Relaxed structures: Pm-3m BaNbO3(100) on Fm-3m Ar(100)

4 cells of BaNbO3(100) on 5 of Ar(100), with [001] along [01-3]; the film is strained by +0.1% and +0.1% in the plane and +0.1% along its normal. The learned potential PET-MAD placed the film on the substrate, for up to three pairs of terminations. DFT then relaxed up to 6 Å on each side of the interface, with the rest of the substrate held and the rest of the film rigid, and the same atoms of each slab alone.

The interface (35 Ar, 12 Ba, 12 Nb and 36 O atoms), relaxed in r2SCAN+rVV10:
95
Lattice="3.6603 7.3206 0 -7.3206 3.6603 0 0 0 43.2" pbc="T T F"
Ar -3.716 3.652 6.744
Ar -0.056 3.652 6.744
Ar -3.716 7.312 6.744
Ar -0.056 7.312 6.744
Ar 3.604 7.312 6.744
Ar -1.859 1.823 9.484
Ar -5.52 5.484 9.484
Ar -1.859 5.484 9.484
Ar 1.801 5.484 9.484
Ar -1.859 9.144 9.484
Ar 0 0 12.212
Ar -3.66 3.66 12.212
Ar 0 3.66 12.212
Ar -3.66 7.321 12.212
Ar 0 7.321 12.212
Ar -1.83 1.83 14.8
Ar -5.49 5.49 14.8
Ar -1.83 5.49 14.8
Ar 1.83 5.49 14.8
Ar -1.83 9.151 14.8
Ar 0 0 17.388
Ar -3.66 3.66 17.388
Ar 0 3.66 17.388
Ar -3.66 7.321 17.388
Ar 0 7.321 17.388
Ar 1.845 5.494 20.038
Ar -1.77 9.101 20.025
Ar -1.816 1.88 20.063
Ar -5.386 5.535 20.063
Ar -1.747 5.491 20.584
Ar -7.224 3.668 22.469
Ar -0.76 3.145 23.372
Ar -4.074 4.541 23.373
Ar 0.647 6.409 23.38
Ar -2.639 7.856 23.379
O -1.675 0.901 26.255
O -5.333 2.729 26.256
Nb -0.755 2.732 26.337
O -2.586 3.647 26.279
Nb -4.418 4.558 26.337
O 0.156 4.564 26.279
O -6.248 5.478 26.256
O -3.502 6.39 26.279
Nb 1.07 6.394 26.337
O -0.759 7.306 26.279
Nb -2.592 8.22 26.337
O -4.42 9.135 26.256
Ba -3.503 1.816 28.237
Ba -7.163 3.646 28.233
Ba -1.673 5.476 28.241
Ba -5.333 7.306 28.237
O -0.755 2.721 28.27
O -4.427 4.559 28.271
O 1.083 6.394 28.271
O -2.59 8.231 28.271
O -1.672 0.9 30.321
O -5.333 2.731 30.321
Nb -0.757 2.73 30.307
O -2.588 3.646 30.317
Nb -4.419 4.56 30.307
O 0.158 4.561 30.317
O -6.248 5.476 30.321
O -3.503 6.391 30.317
Nb 1.074 6.391 30.307
O -0.757 7.306 30.317
Nb -2.588 8.222 30.307
O -4.417 9.136 30.321
Ba -3.504 1.815 32.333
Ba -7.164 3.645 32.333
Ba -1.674 5.475 32.333
Ba -5.334 7.305 32.333
O -0.756 2.731 32.367
O -4.417 4.562 32.367
O 1.074 6.392 32.367
O -2.586 8.222 32.367
O -1.671 0.9 34.417
O -5.332 2.731 34.417
Nb -0.758 2.732 34.417
O -2.587 3.647 34.417
Nb -4.418 4.562 34.417
O 0.159 4.561 34.417
O -6.247 5.477 34.417
O -3.501 6.391 34.417
Nb 1.073 6.393 34.417
O -0.757 7.308 34.417
Nb -2.588 8.223 34.417
O -4.417 9.138 34.417
Ba -3.5 1.821 36.341
Ba -7.16 3.651 36.341
Ba -1.67 5.481 36.341
Ba -5.33 7.312 36.341
O -0.758 2.727 36.428
O -4.418 4.557 36.428
O 1.072 6.387 36.428
O -2.588 8.217 36.428

The strained slab of Pm-3m BaNbO3(100) alone (12 Ba, 12 Nb and 36 O atoms), relaxed in r2SCAN+rVV10:
60
Lattice="3.6603 7.3206 0 -7.3206 3.6603 0 0 0 24" pbc="T T F"
O -1.672 0.911 6.922
O -5.333 2.741 6.922
O -2.587 3.657 6.921
O 0.158 4.571 6.922
O -6.248 5.487 6.921
O -3.503 6.402 6.922
O -0.757 7.317 6.921
O -4.418 9.147 6.921
Nb -0.758 2.743 6.999
Nb -4.418 4.573 6.999
Nb 1.073 6.402 6.999
Nb -2.587 8.233 6.999
Ba -3.503 1.827 8.89
O -0.757 2.741 8.923
Ba -7.163 3.657 8.89
O -4.418 4.572 8.923
Ba -1.672 5.487 8.89
O 1.073 6.402 8.923
Ba -5.333 7.317 8.89
O -2.587 8.232 8.923
O -1.671 0.911 10.974
O -5.332 2.741 10.974
Nb -0.756 2.741 10.967
O -2.587 3.656 10.975
Nb -4.417 4.572 10.967
O 0.159 4.572 10.974
O -6.247 5.487 10.975
O -3.501 6.401 10.974
Nb 1.074 6.402 10.967
O -0.756 7.317 10.975
Nb -2.587 8.232 10.967
O -4.417 9.147 10.975
Ba -3.503 1.825 12.993
O -0.755 2.742 13.027
Ba -7.163 3.655 12.993
O -4.415 4.572 13.027
Ba -1.672 5.486 12.993
O 1.075 6.402 13.027
Ba -5.333 7.316 12.993
O -2.585 8.232 13.027
O -1.67 0.911 15.077
O -5.33 2.741 15.077
Nb -0.756 2.743 15.077
O -2.586 3.658 15.077
Nb -4.417 4.573 15.077
O 0.16 4.571 15.077
O -6.246 5.488 15.077
O -3.5 6.402 15.077
Nb 1.074 6.403 15.077
O -0.756 7.318 15.077
Nb -2.586 8.233 15.077
O -4.416 9.148 15.077
Ba -3.499 1.832 17.001
Ba -7.159 3.662 17.001
Ba -1.668 5.492 17.001
Ba -5.329 7.322 17.001
O -0.757 2.737 17.088
O -4.417 4.567 17.088
O 1.073 6.398 17.088
O -2.587 8.228 17.088

The interface (35 Ar, 12 Ba, 12 Nb and 36 O atoms), relaxed in r2SCAN+rVV10:
95
Lattice="3.6603 7.3206 0 -7.3206 3.6603 0 0 0 43.2" pbc="T T F"
Ar -3.716 3.652 6.995
Ar -0.056 3.652 6.995
Ar -3.716 7.312 6.995
Ar -0.056 7.312 6.995
Ar 3.604 7.312 6.995
Ar -1.859 1.823 9.735
Ar -5.52 5.484 9.735
Ar -1.859 5.484 9.735
Ar 1.801 5.484 9.735
Ar -1.859 9.144 9.735
Ar 0 0 12.462
Ar -3.66 3.66 12.462
Ar 0 3.66 12.462
Ar -3.66 7.321 12.462
Ar 0 7.321 12.462
Ar -1.83 1.83 15.051
Ar -5.49 5.49 15.051
Ar -1.83 5.49 15.051
Ar 1.83 5.49 15.051
Ar -1.83 9.151 15.051
Ar 0 0 17.639
Ar -3.66 3.66 17.639
Ar 0 3.66 17.639
Ar -3.66 7.321 17.639
Ar 0 7.321 17.639
Ar -1.834 5.486 20.245
Ar 1.799 5.497 20.242
Ar -1.835 9.144 20.246
Ar -1.845 1.863 20.262
Ar -5.473 5.493 20.253
Ar -0.027 0.016 22.713
Ar -3.626 3.65 22.875
Ar 0.026 3.738 22.917
Ar -3.673 7.293 22.877
Ar -0.071 7.347 22.909
O -0.73 2.688 26.038
O -4.387 4.531 26.038
O 1.107 6.348 26.036
O -2.548 8.182 26.037
Ba -3.467 1.776 26.145
Ba -1.639 5.438 26.139
Ba -5.301 7.266 26.146
Ba -7.128 3.605 26.16
O -1.641 0.861 28.027
O -5.296 2.692 28.026
Nb -0.726 2.692 28.034
O -2.554 3.608 28.023
Nb -4.383 4.524 28.034
O 0.189 4.521 28.023
O -6.215 5.439 28.028
Nb 1.106 6.35 28.033
O -3.467 6.352 28.024
O -0.723 7.265 28.023
Nb -2.552 8.181 28.033
O -4.383 9.094 28.026
O -0.724 2.692 30.051
O -4.383 4.522 30.051
O 1.106 6.351 30.051
O -2.553 8.181 30.051
Ba -3.469 1.776 30.154
Ba -7.129 3.606 30.155
Ba -1.638 5.436 30.154
Ba -5.299 7.267 30.154
O -1.638 0.86 32.127
O -5.298 2.69 32.127
Nb -0.723 2.691 32.121
O -2.554 3.606 32.125
Nb -4.384 4.521 32.121
O 0.193 4.52 32.127
O -6.214 5.436 32.125
O -3.468 6.351 32.127
Nb 1.107 6.351 32.121
O -0.724 7.266 32.125
Nb -2.554 8.182 32.121
O -4.384 9.096 32.125
Ba -3.473 1.776 34.226
O -0.724 2.69 34.181
Ba -7.134 3.606 34.226
O -4.384 4.52 34.181
Ba -1.643 5.436 34.226
O 1.106 6.35 34.181
Ba -5.303 7.266 34.226
O -2.554 8.18 34.181
Nb -0.728 2.692 36.117
Nb -4.388 4.522 36.117
Nb 1.103 6.353 36.117
Nb -2.558 8.183 36.117
O -1.643 0.861 36.185
O -5.304 2.691 36.185
O -2.556 3.609 36.183
O 0.187 4.521 36.185
O -6.216 5.439 36.183
O -3.474 6.351 36.185
O -0.726 7.269 36.183
O -4.386 9.099 36.183

The strained slab of Pm-3m BaNbO3(100) alone (12 Ba, 12 Nb and 36 O atoms), relaxed in r2SCAN+rVV10:
60
Lattice="3.6603 7.3206 0 -7.3206 3.6603 0 0 0 24" pbc="T T F"
Ba -3.466 1.774 7.007
O -0.72 2.688 6.954
Ba -7.126 3.604 7.007
O -4.38 4.518 6.954
Ba -1.636 5.434 7.007
O 1.11 6.349 6.954
Ba -5.296 7.264 7.007
O -2.551 8.178 6.954
O -1.635 0.858 8.925
O -5.296 2.689 8.924
Nb -0.72 2.689 8.926
O -2.551 3.604 8.925
Nb -4.381 4.519 8.926
O 0.195 4.519 8.924
O -6.211 5.434 8.924
O -3.466 6.349 8.925
Nb 1.11 6.349 8.926
O -0.72 7.264 8.924
Nb -2.551 8.179 8.926
O -4.381 9.094 8.925
Ba -3.465 1.774 11.039
O -0.72 2.689 10.951
Ba -7.126 3.604 11.039
O -4.381 4.519 10.951
Ba -1.635 5.434 11.039
O 1.11 6.349 10.951
Ba -5.295 7.264 11.039
O -2.55 8.179 10.951
O -1.634 0.858 13.028
O -5.294 2.688 13.028
Nb -0.72 2.689 13.022
O -2.55 3.604 13.026
Nb -4.38 4.519 13.022
O 0.196 4.519 13.028
O -6.211 5.434 13.026
O -3.464 6.349 13.028
Nb 1.11 6.35 13.022
O -0.72 7.264 13.026
Nb -2.55 8.18 13.022
O -4.381 9.095 13.026
Ba -3.47 1.774 15.128
O -0.72 2.688 15.082
Ba -7.13 3.604 15.128
O -4.381 4.518 15.082
Ba -1.639 5.434 15.128
O 1.11 6.348 15.082
Ba -5.3 7.265 15.128
O -2.55 8.178 15.082
Nb -0.724 2.691 17.018
Nb -4.384 4.521 17.018
Nb 1.106 6.351 17.018
Nb -2.554 8.181 17.018
O -1.64 0.859 17.086
O -5.3 2.689 17.086
O -2.552 3.607 17.084
O 0.19 4.519 17.086
O -6.213 5.437 17.084
O -3.47 6.35 17.086
O -0.722 7.267 17.084
O -4.383 9.098 17.084
